Relaxed structures: Fm-3m TaC(100) on Fm-3m CaO(100)

5 cells of TaC(100) on 4 of CaO(100), with [031] along [011]; the film is strained by −3.8% and −3.8% in the plane and +1.0% along its normal. The learned potential PET-MAD placed the film on the substrate, for up to three pairs of terminations. DFT then relaxed up to 6 Å on each side of the interface, with the rest of the substrate held and the rest of the film rigid, and the same atoms of each slab alone.

The interface (30 C, 32 Ca, 32 O and 30 Ta atoms), relaxed in r2SCAN+rVV10:
124
Lattice="6.7783 0 0 0 6.7783 0 0 0 44.8" pbc="T T F"
Ca 1.696 1.692 6.838
Ca 5.085 1.692 6.838
Ca 1.696 5.081 6.838
Ca 5.085 5.081 6.838
O -0.001 3.386 6.868
O 3.389 3.386 6.868
O -0.001 6.775 6.868
O 3.389 6.775 6.868
O 1.694 1.694 9.213
O 5.083 1.694 9.213
Ca 0.001 3.388 9.203
Ca 3.39 3.388 9.203
O 1.694 5.084 9.213
O 5.083 5.084 9.213
Ca 0.001 6.777 9.203
Ca 3.39 6.777 9.203
O 0 0 11.595
O 3.389 0 11.595
Ca 1.695 1.695 11.595
Ca 5.084 1.695 11.595
O 0 3.389 11.595
O 3.389 3.389 11.595
Ca 1.695 5.084 11.595
Ca 5.084 5.084 11.595
Ca 0 0 13.992
Ca 3.389 0 13.992
O 1.695 1.695 13.992
O 5.084 1.695 13.992
Ca 0 3.389 13.992
Ca 3.389 3.389 13.992
O 1.695 5.084 13.992
O 5.084 5.084 13.992
O 0 0 16.388
O 3.389 0 16.388
Ca 1.695 1.695 16.388
Ca 5.084 1.695 16.388
O 0 3.389 16.388
O 3.389 3.389 16.388
Ca 1.695 5.084 16.388
Ca 5.084 5.084 16.388
Ca 0 0 18.785
Ca 3.389 0 18.785
O 1.695 1.695 18.785
O 5.084 1.695 18.785
Ca 0 3.389 18.785
Ca 3.389 3.389 18.785
O 1.695 5.084 18.785
O 5.084 5.084 18.785
Ca 1.695 1.695 21.11
O 0.035 0.024 21.191
O 3.366 0.035 21.191
Ca 5.084 1.695 21.185
O 0.024 3.355 21.191
O 3.355 3.366 21.191
Ca 1.695 5.084 21.185
Ca 5.084 5.084 21.151
O 5.084 1.695 23.438
O 1.695 5.084 23.438
O 5.084 5.084 23.381
Ca 3.506 0.012 23.62
Ca 6.663 3.379 23.621
Ca 3.379 3.506 23.62
Ca 0.012 6.663 23.621
O 1.696 1.695 24.162
Ta 1.696 1.696 26.151
C 3.719 1.01 26.48
C 6.451 2.382 26.48
C 2.382 3.719 26.48
C 5.085 5.085 26.485
C 1.01 6.451 26.48
Ta 5.764 0.345 26.771
Ta 4.407 3.047 26.77
Ta 0.345 4.406 26.771
Ta 3.047 5.763 26.771
C 5.753 0.343 28.833
C 1.696 1.696 28.811
C 4.418 3.048 28.833
C 0.344 4.417 28.833
C 3.049 5.753 28.833
Ta 3.687 1.031 28.903
Ta 6.484 2.36 28.903
Ta 2.361 3.687 28.903
Ta 5.086 5.085 28.907
Ta 1.032 6.483 28.902
Ta 5.762 0.343 31.045
Ta 4.408 3.049 31.044
Ta 0.343 4.408 31.045
Ta 3.049 5.762 31.045
C 3.731 1.019 31.142
Ta 1.696 1.696 31.115
C 6.439 2.372 31.142
C 2.373 3.731 31.142
C 5.085 5.085 31.145
C 1.02 6.439 31.142
C 5.764 0.34 33.368
Ta 3.731 1.018 33.368
C 1.697 1.696 33.368
Ta 6.442 2.373 33.368
C 4.409 3.051 33.368
Ta 2.375 3.729 33.368
C 0.342 4.407 33.368
Ta 5.086 5.085 33.368
C 3.053 5.763 33.368
Ta 1.019 6.441 33.368
Ta 5.761 0.341 35.564
C 3.726 1.019 35.646
Ta 1.694 1.697 35.564
C 6.438 2.375 35.646
Ta 4.405 3.052 35.564
C 2.371 3.731 35.646
Ta 0.338 4.408 35.564
C 5.082 5.086 35.646
Ta 3.049 5.763 35.564
C 1.015 6.442 35.646
Ta 3.733 1.022 37.729
Ta 6.444 2.378 37.729
Ta 2.377 3.733 37.729
Ta 5.088 5.089 37.729
Ta 1.021 6.445 37.729
C 5.766 0.343 37.992
C 1.699 1.699 37.992
C 4.41 3.055 37.992
C 0.343 4.41 37.992
C 3.055 5.766 37.992

The strained slab of Fm-3m TaC(100) alone (30 C and 30 Ta atoms), relaxed in r2SCAN+rVV10:
60
Lattice="6.7783 0 0 0 6.7783 0 0 0 25.6" pbc="T T F"
C 3.734 1.017 7.051
C 6.445 2.372 7.051
C 2.378 3.728 7.051
C 5.09 5.084 7.051
C 1.023 6.439 7.051
Ta 5.768 0.339 7.303
Ta 1.701 1.694 7.302
Ta 4.412 3.05 7.303
Ta 0.345 4.406 7.303
Ta 3.056 5.761 7.303
C 5.769 0.339 9.393
C 1.702 1.694 9.392
C 4.413 3.05 9.393
C 0.346 4.406 9.393
C 3.057 5.761 9.393
Ta 3.735 1.016 9.47
Ta 6.446 2.372 9.47
Ta 2.38 3.728 9.47
Ta 5.091 5.083 9.47
Ta 1.023 6.439 9.47
Ta 5.768 0.338 11.625
Ta 1.701 1.694 11.623
Ta 4.413 3.049 11.625
Ta 0.345 4.405 11.624
Ta 3.057 5.761 11.625
C 3.735 1.016 11.708
C 6.446 2.372 11.708
C 2.379 3.727 11.708
C 5.09 5.083 11.708
C 1.023 6.439 11.708
C 5.767 0.338 13.934
Ta 3.734 1.016 13.934
C 1.7 1.694 13.934
Ta 6.445 2.372 13.934
C 4.412 3.05 13.934
Ta 2.378 3.727 13.934
C 0.345 4.405 13.934
Ta 5.09 5.083 13.934
C 3.056 5.761 13.934
Ta 1.023 6.439 13.934
Ta 5.764 0.339 16.129
Ta 1.697 1.695 16.129
Ta 4.408 3.05 16.129
Ta 0.341 4.406 16.129
Ta 3.053 5.762 16.129
C 3.73 1.018 16.211
C 6.441 2.373 16.211
C 2.374 3.729 16.211
C 5.085 5.085 16.211
C 1.018 6.44 16.211
Ta 3.736 1.02 18.294
Ta 6.447 2.376 18.294
Ta 2.38 3.732 18.294
Ta 5.092 5.088 18.294
Ta 1.025 6.443 18.294
C 5.769 0.342 18.558
C 1.702 1.697 18.558
C 4.413 3.053 18.558
C 0.346 4.409 18.558
C 3.058 5.764 18.558
